Relaxed structures: Sc3Ir3Ge2Si

One point defect at a time was put into Sc3Ir3Ge2Si: Ge vacancy; Ir vacancy; Sc-on-Ir antisite. The perfect cell has 27 atoms. Its lattice was held, and the atoms relaxed.

A neutral Ge vacancy in Sc3Ir3Ge2Si (P31m), 27-atom cell, relaxed in r2SCAN:
{"group": "R3", "cell": {"a": 11.497, "c": 11.372}, "sites": [["Ge", "3a", 0, 0, 0.4923], ["Ge", "3a", 0, 0, 0.842], ["Ge", "9b", 0.0053, 0.3338, 0.5001], ["Ir", "9b", 0.1598, 0.7483, 0.1654], ["Ir", "9b", 0.1617, 0.7522, 0.8341], ["Ir", "9b", 0.1624, 0.7493, 0.4995], ["Sc", "9b", 0.0543, 0.1886, 0.3171], ["Sc", "9b", 0.0547, 0.1919, 0.6677], ["Sc", "9b", 0.0559, 0.1887, 0.0161], ["Si", "9b", 0.0018, 0.6668, 0.333]]}

A neutral Ge vacancy in Sc3Ir3Ge2Si (P31m), 27-atom cell, relaxed in PBEsol:
{"group": "R3", "cell": {"a": 11.44, "c": 11.285}, "sites": [["Ge", "3a", 0, 0, 0.4931], ["Ge", "3a", 0, 0, 0.8412], ["Ge", "9b", 0, 0.338, 0.1667], ["Ir", "9b", 0.1601, 0.7483, 0.1657], ["Ir", "9b", 0.162, 0.7523, 0.8337], ["Ir", "9b", 0.1628, 0.7495, 0.5], ["Sc", "9b", 0.0539, 0.1881, 0.3179], ["Sc", "9b", 0.055, 0.192, 0.6679], ["Sc", "9b", 0.0556, 0.1885, 0.0149], ["Si", "9b", 0.0017, 0.6673, 0.3331]]}

A neutral Ir vacancy in Sc3Ir3Ge2Si (P31m), 27-atom cell, relaxed in r2SCAN:
26
Lattice="6.6381 0 -3.7905 -3.319 -5.7487 -3.7905 -3.319 5.7487 -3.7905" pbc="T T T"
Ir -0.829 -1.385 -9.423
Ir 1.614 0.025 -9.423
Sc 1.365 -2.364 -7.611
Sc -2.777 0.004 -7.567
Si -0.04 0.069 -7.589
Sc 1.385 2.407 -7.567
Ir 2.513 -4.352 -5.8
Ge 0.001 -3.844 -5.695
Ge -3.307 -1.898 -5.668
Ge 3.328 -1.923 -5.695
Ir -0.78 -1.4 -5.732
Ir 1.602 -0.024 -5.732
Ge -3.302 1.946 -5.693
Ge 3.297 1.915 -5.668
Ge -0.034 3.832 -5.693
Ir -0.792 1.372 -5.581
Sc -1.946 -3.393 -3.818
Sc 1.394 -2.415 -3.826
Sc -2.729 0.019 -3.779
Si 0.025 -0.043 -3.77
Sc 3.911 -0.011 -3.818
Sc 1.348 2.373 -3.779
Si -3.287 5.694 -3.8
Sc -1.917 3.32 -3.724
Ir -0.828 -1.353 -1.901
Ir 1.585 0.041 -1.901

A neutral Ir vacancy in Sc3Ir3Ge2Si (P31m), 27-atom cell, relaxed in PBEsol:
26
Lattice="6.6051 0 -3.7617 -3.3026 -5.7202 -3.7617 -3.3026 5.7202 -3.7617" pbc="T T T"
Ir -0.82 -1.381 -9.369
Ir 1.606 0.019 -9.369
Sc 1.363 -2.36 -7.547
Sc -2.755 0.001 -7.511
Si -0.031 0.053 -7.532
Sc 1.376 2.386 -7.511
Ir 2.499 -4.329 -5.743
Ir -0.78 -1.39 -5.67
Ir 1.594 -0.02 -5.67
Ge 0.003 -3.82 -5.646
Ge -3.295 -1.907 -5.63
Ge 3.307 -1.912 -5.646
Ir -0.79 1.368 -5.552
Ge -3.284 1.929 -5.649
Ge 3.299 1.9 -5.63
Ge -0.028 3.809 -5.649
Sc -1.93 -3.37 -3.778
Sc 1.379 -2.388 -3.79
Sc -2.729 0.009 -3.759
Sc 3.884 -0.013 -3.778
Sc 1.357 2.368 -3.759
Si -3.284 5.688 -3.791
Si 0.01 -0.017 -3.721
Sc -1.915 3.317 -3.709
Ir -0.824 -1.356 -1.886
Ir 1.587 0.035 -1.886

A neutral Sc-on-Ir antisite in Sc3Ir3Ge2Si (P31m), 27-atom cell, relaxed in r2SCAN:
27
Lattice="6.6381 0 -3.7905 -3.319 -5.7487 -3.7905 -3.319 5.7487 -3.7905" pbc="T T T"
Si 0.079 -0.137 -11.222
Ir -0.839 -1.379 -9.291
Ir 1.613 0.037 -9.291
Sc 1.298 -2.249 -7.567
Sc -2.854 0.025 -7.56
Si -0.162 0.281 -7.596
Sc 1.405 2.485 -7.56
Ir 2.493 -4.318 -5.909
Ir -0.793 -1.396 -5.898
Ir 1.605 -0.012 -5.898
Ge -0.009 -3.825 -5.677
Ge -3.308 -1.89 -5.69
Ge 3.317 -1.905 -5.677
Ge -3.299 1.942 -5.668
Ge 3.29 1.92 -5.69
Ge -0.033 3.828 -5.668
Ir -0.802 1.389 -5.458
Si 0.129 -0.224 -3.928
Sc -1.88 -3.359 -3.759
Sc 1.467 -2.54 -3.798
Sc 3.849 -0.052 -3.759
Sc -2.686 -0.023 -3.832
Sc 1.363 2.314 -3.832
Sc -1.952 3.382 -3.796
Ir -0.83 -1.372 -1.909
Ir 1.603 0.033 -1.909
Sc -0.749 1.297 -1.883

A neutral Sc-on-Ir antisite in Sc3Ir3Ge2Si (P31m), 27-atom cell, relaxed in PBEsol:
27
Lattice="6.6051 0 -3.7617 -3.3026 -5.7202 -3.7617 -3.3026 5.7202 -3.7617" pbc="T T T"
Si 0.081 -0.14 -11.153
Ir -0.835 -1.374 -9.224
Ir 1.607 0.037 -9.224
Sc 1.295 -2.243 -7.516
Sc -2.841 0.027 -7.503
Si -0.166 0.288 -7.539
Sc 1.397 2.474 -7.503
Ir 2.48 -4.296 -5.869
Ir -0.789 -1.391 -5.852
Ir 1.599 -0.012 -5.852
Ge -0.006 -3.808 -5.64
Ge -3.289 -1.877 -5.644
Ge 3.301 -1.898 -5.64
Ge -3.282 1.933 -5.619
Ge 3.27 1.91 -5.644
Ge -0.033 3.808 -5.619
Ir -0.798 1.383 -5.415
Si 0.129 -0.224 -3.887
Sc 1.459 -2.527 -3.77
Sc -2.673 -0.019 -3.797
Sc 1.353 2.305 -3.797
Sc -1.941 3.362 -3.757
Sc -1.87 -3.344 -3.733
Sc 3.831 -0.052 -3.733
Ir -0.822 -1.371 -1.894
Ir 1.598 0.027 -1.894
Sc -0.751 1.301 -1.868
